Relaxed surfaces of AlScO3 (C2/m)

Miller indices refer to the conventional cell with roughly a = 12.4 Å, b = 3.1 Å, c = 5.8 Å, beta = 103.0°. A slab's termination, or an adsorbate's site, needn't be the most stable one. Unless it was free, the lattice is the bulk crystal's, which may come from another functional.

A (100) slab (6 Al, 18 O and 6 Sc atoms), relaxed in r2SCAN:
30
Lattice="3.1135 0 0 0 5.8412 0 0 0 31.4673" pbc="T T F"
O 0 0.475 7.548
O 0 3.191 7.583
Sc 1.557 1.828 7.794
Al 0 4.762 8.395
O 1.557 4.784 9.322
O 1.557 1.802 9.833
Al 0 1.852 10.719
Sc 1.557 4.719 11.433
O 0 3.415 11.498
O 0 0.366 11.68
O 1.557 4.914 13.62
O 1.557 1.871 13.831
Sc 0 0.558 13.854
Al 1.557 3.439 14.618
O 0 3.505 15.508
O 0 0.465 15.959
Al 1.557 0.531 16.849
O 1.557 2.099 17.637
Sc 0 3.412 17.614
O 1.557 4.897 17.848
O 0 3.604 19.788
O 0 0.556 19.969
Sc 1.557 5.092 20.034
Al 0 2.118 20.748
O 1.557 2.168 21.634
O 1.557 5.028 22.145
Al 0 5.05 23.072
Sc 1.557 2.143 23.673
O 0 0.779 23.884
O 0 3.495 23.919
